Relaxed surfaces of Li4SrCu2 (Cmmm)

Miller indices refer to the conventional cell with roughly a = 4.2 Å, b = 16.2 Å, c = 4.2 Å. A slab's termination, or an adsorbate's site, needn't be the most stable one. Unless it was free, the lattice is the bulk crystal's, which may come from another functional.

A (010) slab (2 Cu, 4 Li and 1 Sr atoms), relaxed in RPBE:
7
Lattice="4.2945 0 0 0 4.3167 0 0 0 21.4007" pbc="T T F"
Li 2.147 0 7.757
Li 0 2.158 7.755
Cu 2.147 2.158 9.43
Sr 0 0 10.7
Cu 2.147 2.158 11.97
Li 2.147 0 13.643
Li 0 2.158 13.645

A (010) slab with CO added as an adsorbate (1 C, 4 Cu, 8 Li, 1 O and 2 Sr atoms), relaxed in RPBE with the first 8 atoms held:
16
Lattice="4.2945 4.3167 0 -4.2945 4.3167 0 0 0 21.4007" pbc="T T F"
Li 0 2.158 6.505
Li -2.147 4.317 6.507
Li 2.147 4.317 6.507
Li 0 6.475 6.505
Cu -2.147 2.158 8.18
Cu 2.147 2.158 8.18
Sr 0 0 9.45
Sr 0 4.317 9.45
Cu -2.11 2.122 10.732
Cu -2.048 6.379 10.754
Li 0.108 2.097 12.389
Li 2.217 4.204 12.392
Li -1.982 4.202 12.523
Li 0.128 6.315 12.524
C -2.044 6.375 12.684
O -1.372 5.702 13.567

A (010) slab with CO added as an adsorbate (1 C, 4 Cu, 8 Li, 1 O and 2 Sr atoms), relaxed in RPBE with the first 8 atoms held:
16
Lattice="4.2945 4.3167 0 -4.2945 4.3167 0 0 0 21.4007" pbc="T T F"
Li 0 2.158 6.505
Li -2.147 4.317 6.507
Li 2.147 4.317 6.507
Li 0 6.475 6.505
Cu -2.147 2.158 8.18
Cu 2.147 2.158 8.18
Sr 0 0 9.45
Sr 0 4.317 9.45
Cu 2.147 2.158 10.7
Cu -2.147 2.158 10.787
Li 2.147 4.26 12.344
Li -2.147 4.374 12.344
Li 0.065 2.158 12.352
Li -0.065 6.475 12.352
C -2.147 2.158 12.645
O -2.147 2.158 13.893

A (010) slab with CO added as an adsorbate (1 C, 4 Cu, 8 Li, 1 O and 2 Sr atoms), relaxed in RPBE with the first 8 atoms held:
16
Lattice="4.2945 4.3167 0 -4.2945 4.3167 0 0 0 21.4007" pbc="T T F"
Li 0 2.158 6.505
Li -2.147 4.317 6.507
Li 2.147 4.317 6.507
Li 0 6.475 6.505
Cu -2.147 2.158 8.18
Cu 2.147 2.158 8.18
Sr 0 0 9.45
Sr 0 4.317 9.45
Cu -1.644 6.479 10.842
Cu 1.644 6.479 10.842
C 0 7.247 11.87
O 0 0.025 12.004
Li 0 1.919 12.052
Li -2.53 3.95 12.603
Li 2.53 3.95 12.603
Li 0 5.489 12.744
